Relaxed structures: amorphous Fe55B31Al14

A learned potential made each cell by melting and quenching, and DFT then relaxed it at 0 K.

A cell of the glass, with its volume free (Al14B30Fe54), relaxed in r2SCAN:
98
Lattice="9.973 0 0 0 9.973 0 0 0 9.973" pbc="T T T"
Fe 9.911 0.129 0.012
Fe 4.129 4.709 0.01
Fe 1.115 5.244 0.018
Al 6.417 2.875 0.132
Fe 9.504 7.187 0.277
Fe 6.951 7.8 0.416
B 7.724 5.834 0.462
B 2.827 8.752 0.96
Fe 2.055 1.016 1.078
Fe 4.89 1.03 1.136
Fe 2.893 6.602 1.164
Fe 2.554 3.562 1.404
B 0.504 3.74 1.427
Fe 9.097 2.137 1.521
Fe 5.6 6.036 1.488
Fe 4.7 8.368 1.494
B 6.432 9.555 1.541
Fe 1.024 8.65 1.584
B 0.831 6.647 1.797
Fe 8.499 9.351 1.903
Fe 4.911 3.262 2.007
Fe 7.107 4.275 2.021
Fe 9.261 5.256 1.993
B 7.715 6.583 2
B 0.367 0.547 2.217
B 3.795 5.032 2.23
Fe 6.915 1.589 2.482
B 3.269 1.978 2.521
Fe 3.279 9.83 2.669
Fe 1.662 5.21 2.928
B 5.369 9.83 2.898
Fe 6.686 7.992 3.028
Fe 1.158 2.478 3.06
Fe 9.29 7.287 3.184
B 5.26 4.835 3.286
B 0.167 9.181 3.357
Al 4.403 6.854 3.471
Al 1.871 7.756 3.585
Al 8.778 3.469 3.682
Fe 4.708 1.567 3.94
Fe 9.307 0.973 4.025
Fe 3.397 3.693 3.978
Fe 7.1 5.834 4.014
B 8.562 8.942 4.154
Fe 6.293 3.46 4.364
Fe 6.774 9.858 4.384
B 7.428 1.79 4.494
Al 1.931 0.476 4.552
B 1.264 4.066 4.562
Fe 4.323 9.285 4.789
B 5.887 7.658 4.965
Al 9.589 5.914 5.171
Al 2.459 5.812 5.262
Fe 0.319 8.629 5.374
B 4.732 3.083 5.518
Fe 4.801 5.172 5.586
B 4.262 7.367 5.626
Fe 7.862 7.669 5.709
B 2.658 8.316 5.737
Fe 1.151 2.477 5.845
Fe 8.701 2.456 5.93
B 0.178 0.67 5.962
Fe 6.034 1.52 6.068
B 0.956 4.527 6.181
B 6.126 9.014 6.15
Al 8.114 0.088 6.428
Al 3.547 1.65 6.542
Al 7.318 4.729 6.492
Fe 5.852 6.819 7.02
B 1.516 7.95 6.985
Fe 1.88 0.013 7.059
Fe 3.211 6.84 7.225
Fe 4.218 9.101 7.263
Fe 5.137 3.519 7.542
Fe 2.601 4.168 7.644
Fe 0.812 6.14 7.615
B 1.719 2.133 7.787
Al 9.809 3.81 7.806
Fe 9.663 8.596 7.774
Fe 9.785 1.257 7.877
Fe 7.514 2.571 7.962
B 4.427 5.432 7.988
Fe 6.733 8.787 8.118
Fe 8.146 6.705 8.315
Al 5.529 1.033 8.411
B 1.68 0.797 8.949
Fe 6.386 5.145 8.983
B 2.81 5.931 8.957
Fe 1.9 8.02 9.122
Al 4.656 7.325 9.242
Al 3.457 2.408 9.364
B 8.438 8.752 9.41
Fe 3.533 9.818 9.392
B 8.828 2.01 9.494
Fe 0.906 2.633 9.686
Fe 7.43 0.516 9.927
Fe 8.709 4.107 9.942
B 5.602 9.351 9.861

A cell of the glass, with its volume free (Al14B32Fe56), relaxed in r2SCAN:
102
Lattice="10.0802 0 0 0 10.0802 0 0 0 10.0802" pbc="T T T"
Al 8.053 3.177 0.016
B 5.821 0.548 0.151
B 4.238 1.283 0.415
B 9.396 5.407 0.518
Al 6.159 7.061 0.483
Fe 0.82 7.046 0.58
Fe 4.341 8.96 0.682
Fe 10.065 9.537 0.691
B 4.356 4.6 0.96
Fe 2.523 2.693 1.061
Fe 5.592 2.792 1.159
B 2.649 7.609 1.333
B 2.002 9.26 1.257
B 9.157 1.239 1.421
Fe 7.19 9.349 1.386
Fe 2.471 5.024 1.484
B 3.186 0.538 1.642
Fe 9.877 3.41 1.714
Fe 7.713 4.939 1.847
B 0.432 5.438 1.805
B 5.732 5.009 1.888
Al 8.953 7.356 2.002
Fe 5.267 0.494 2.219
Fe 4.211 6.592 2.158
Fe 1.142 1.051 2.324
Fe 7.471 1.896 2.488
Fe 4.218 4 2.958
Fe 1.71 6.597 3.002
Fe 0.763 8.742 2.973
Fe 3.224 8.999 2.995
Al 5.684 8.28 3.116
Fe 8.836 9.981 3.092
B 5.339 2.238 3.176
Fe 3.36 1.703 3.28
B 8.379 3.582 3.383
Al 1.763 3.757 3.389
Fe 9.742 5.136 3.682
B 3.368 5.576 3.769
Fe 5.797 5.92 3.803
Fe 9.921 2.381 3.969
Fe 6.444 3.63 3.985
B 7.796 5.127 3.997
B 0.059 7.047 4.24
Fe 7.984 7.142 4.183
B 0.421 0.345 4.277
B 1.68 1.539 4.524
B 4.429 2.884 4.749
Fe 3.635 7.404 4.69
B 1.578 7.814 4.682
Fe 5.38 1.097 4.807
Fe 7.155 9.255 4.839
Al 7.945 1.372 5.039
B 4.703 9.234 5.04
Fe 2.273 9.672 5.142
B 3.234 1.538 5.324
B 0.431 4.191 5.261
Fe 1.84 5.693 5.272
Fe 9.796 8.795 5.434
Fe 8.563 3.644 5.61
Fe 4.349 4.823 5.567
Fe 2.095 3.19 5.809
Fe 5.834 7.61 5.91
Al 6.849 5.476 5.953
Fe 9.394 6.022 6.088
B 3.959 0.325 6.206
B 8.033 7.737 6.177
Al 0.225 1.367 6.289
Al 6.328 2.952 6.295
B 3.532 6.506 6.47
Fe 1.479 7.543 6.827
Al 6.052 0.395 6.933
Fe 4.169 2.425 6.94
Fe 3.909 8.534 6.946
Fe 8.177 9.564 7.241
B 9.388 7.833 7.39
Al 0.062 3.902 7.51
Fe 2.688 4.847 7.618
Fe 8.294 1.986 7.701
B 5.184 4.076 7.82
Fe 7.624 4.399 7.918
Fe 5.138 6.162 7.903
Fe 7.39 6.863 7.978
B 3.147 6.982 8.058
Al 2.027 2.317 8.165
Fe 0.308 9.973 8.318
Al 3.962 0.351 8.458
Fe 9.673 6.072 8.6
Fe 6.021 2.241 8.782
B 1.653 6.473 8.82
B 0.489 7.915 8.757
B 4.362 7.982 8.891
Fe 6.18 8.981 8.86
Fe 3.875 3.545 9.341
Fe 2.349 8.505 9.306
Al 8.492 8.244 9.539
Fe 7.913 0.649 9.685
Fe 1.136 4.45 9.702
Fe 6.042 4.742 9.724
B 7.942 5.582 9.734
Fe 0.13 1.947 9.802
Fe 3.561 6.29 9.94
Fe 2.202 0.671 9.959

A cell of the glass, with its volume free (Al14B30Fe54), relaxed in r2SCAN:
98
Lattice="9.9857 0 0 0 9.9857 0 0 0 9.9857" pbc="T T T"
B 7.761 1.268 0.161
B 4.673 1.579 0.354
Fe 7.486 4.999 0.38
Fe 5.96 0.033 0.488
Al 6.774 7.598 0.477
Fe 9.305 0.019 0.786
B 9.844 4.813 0.774
Fe 2.949 7.113 0.845
Fe 9.094 2.819 0.948
Fe 9.004 6.795 1.148
Al 3.17 9.791 1.095
Fe 6.491 2.571 1.186
B 5.478 4.332 1.163
B 4.446 2.943 1.282
Fe 3.439 4.674 1.361
Al 0.887 8.287 1.705
Fe 4.831 8.255 1.946
B 0.303 1.434 1.957
Fe 1.125 3.353 2.017
Fe 1.284 5.763 1.996
Fe 5.431 6.045 2.228
B 3.042 2.831 2.308
B 2.016 1.343 2.372
B 6.802 4.475 2.437
Fe 8.114 1.14 2.471
Fe 4.267 1.277 2.651
Fe 9.019 4.751 2.67
B 2.951 8.076 2.748
Al 8.34 8.676 2.703
B 7.754 3.114 2.794
B 2.596 4.255 3.233
Fe 7.462 6.487 3.342
B 9.727 6.704 3.267
Al 6.062 9.847 3.307
Fe 4.775 3.611 3.414
Fe 3.336 6.128 3.408
Fe 0.339 0.2 3.482
Al 9.567 2.639 4.111
Fe 1.524 7.648 4.081
Fe 2.21 2.359 4.223
Fe 4.38 8.196 4.335
Al 6.642 2.046 4.444
Fe 1.028 4.947 4.411
Al 2.586 9.879 4.361
Fe 7.465 4.299 4.683
Al 5.362 5.643 4.743
B 8.989 5.848 4.679
Fe 9.073 7.895 4.919
Al 8.506 0.219 5.062
Fe 4.36 1.383 5.135
Fe 6.649 8.27 5.055
B 0.648 9.117 5.279
Fe 3.25 4.184 5.359
B 1.164 3.313 5.791
Fe 3.234 6.523 5.869
Fe 0.812 1.144 6.043
Fe 9.312 4.492 6.179
Fe 7.219 6.232 6.212
Fe 0.948 6.76 6.198
B 5.186 7.272 6.167
Fe 5.338 3.253 6.358
Fe 6.561 0.464 6.548
Fe 8.217 2.325 6.463
Fe 4.467 9.194 6.548
B 2.959 0.671 6.702
B 9.038 6.933 6.65
B 7.898 8.343 6.774
Fe 2.161 8.756 6.761
B 4.627 1.324 7.205
B 0.288 2.91 7.246
Fe 9.801 8.966 7.189
Fe 2.592 2.561 7.271
Fe 1.491 4.736 7.278
Fe 5.101 5.577 7.346
B 3.494 4.462 7.473
Al 7.168 4.202 7.718
B 9.808 5.824 7.719
Fe 6.145 7.94 7.831
B 1.537 0.442 7.92
Al 2.892 6.626 8.287
B 5.48 9.888 8.292
Fe 9.16 1.613 8.504
Fe 6.257 1.793 8.628
B 6.608 6.129 8.643
Fe 8.386 6.976 8.552
Fe 7.84 9.512 8.725
Fe 3.552 0.706 8.809
Fe 9.434 4.1 8.787
B 0.138 9.871 8.946
Fe 4.428 3.389 9.128
Fe 1.787 8.732 9.271
B 7.73 2.938 9.432
Fe 4.363 8.419 9.356
Fe 0.702 6.432 9.516
Al 1.902 4.214 9.628
B 9.633 8.29 9.571
Fe 4.947 5.905 9.777
Al 1.372 1.509 9.963

A cell of the glass, with its volume free (Al14B32Fe56), relaxed in r2SCAN:
102
Lattice="10.0697 0 0 0 10.0697 0 0 0 10.0697" pbc="T T T"
Al 9.301 9.124 0.081
Fe 3.575 4.168 0.199
Fe 7.967 6.998 0.219
B 4.433 8.012 0.265
B 9.974 6.896 0.446
Fe 1.525 0.471 0.509
Fe 7.929 1.057 0.756
Al 3.708 1.423 0.753
B 8.704 3.158 0.819
Fe 3.4 6.486 1.199
Fe 7.223 4.781 1.268
Al 5.965 2.542 1.441
Fe 5.46 9.857 1.36
B 1.958 4.862 1.515
B 5.109 5.097 1.592
Fe 3.138 8.96 1.759
Fe 0.046 1.748 1.863
Fe 5.673 7.421 1.896
Fe 7.693 8.963 1.962
Fe 2.348 2.902 2.064
Fe 9.992 4.292 2.093
Fe 1.221 6.696 2.187
B 3.519 4.703 2.278
Al 8.778 6.651 2.279
B 2.194 0.846 2.509
Al 0.637 9.237 2.468
B 6.914 0.839 2.617
Fe 8.048 2.601 2.912
B 8.686 0.504 2.98
Fe 4.471 0.98 3.2
B 8.195 4.658 3.213
B 4.541 8.839 3.228
Fe 4.908 3.71 3.375
Fe 6.36 5.675 3.406
B 0.867 2.946 3.515
Fe 3.448 6.996 3.599
B 7.145 7.638 3.574
Fe 2.044 4.65 3.834
B 0.203 7.537 3.784
B 6.265 1.83 3.962
B 5.45 7.535 4.011
Fe 6.378 9.518 3.967
Fe 2.656 9.676 4.104
Fe 0.313 1.064 4.202
Fe 2.728 2.22 4.281
B 1.495 6.51 4.322
Fe 8.795 8.791 4.303
Fe 9.456 3.743 4.671
Al 8.635 6.216 4.664
B 0.863 9.103 4.929
Al 7.059 3.887 5.14
B 2.324 7.908 5.144
Fe 7.964 1.23 5.156
B 5.71 0.7 5.428
B 3.818 0.861 5.351
B 0.583 5.268 5.436
Fe 4.447 8.78 5.389
Fe 4.95 2.633 5.489
Al 4.876 5.414 5.485
B 3.274 3.911 5.602
Fe 6.648 7.208 5.656
Fe 1.291 3.259 5.888
Fe 0.425 7.331 5.888
B 9.807 1.817 6.031
Fe 2.536 5.88 6.089
Fe 1.801 0.702 6.21
Fe 9.581 9.784 6.428
B 3.205 2.348 6.543
B 8.573 7.822 6.553
Fe 6.902 9.445 6.692
Fe 8.587 5.593 6.83
Fe 6.574 1.96 7.061
Fe 4.475 0.471 7.184
Fe 8.619 3.227 7.172
Fe 2.649 8.469 7.157
Fe 0.603 4.959 7.55
Al 5.037 7.78 7.556
Fe 6.431 4.653 7.67
Fe 2.769 4.16 7.841
B 1.595 6.756 7.836
Fe 0.557 2.081 7.901
Fe 7.279 7.06 8.035
B 8.422 8.844 8.015
Fe 8.383 0.823 8.332
Fe 4.755 2.918 8.334
Fe 9.787 7.292 8.436
Al 0.992 9.764 8.357
Fe 2.776 1.61 8.55
B 4.561 4.953 8.592
Fe 3.365 6.611 8.829
Al 5.855 0.971 9.221
B 9.109 2.609 9.225
Fe 3.638 9.49 9.242
Al 8.895 4.948 9.341
Fe 7.167 3.034 9.361
Al 6.582 8.726 9.643
B 9.919 1.197 9.78
Fe 1.35 5.685 9.781
Fe 5.583 6.299 9.756
B 5.632 4.246 9.897
Al 1.159 3.231 9.993
Fe 1.606 8.089 10.061
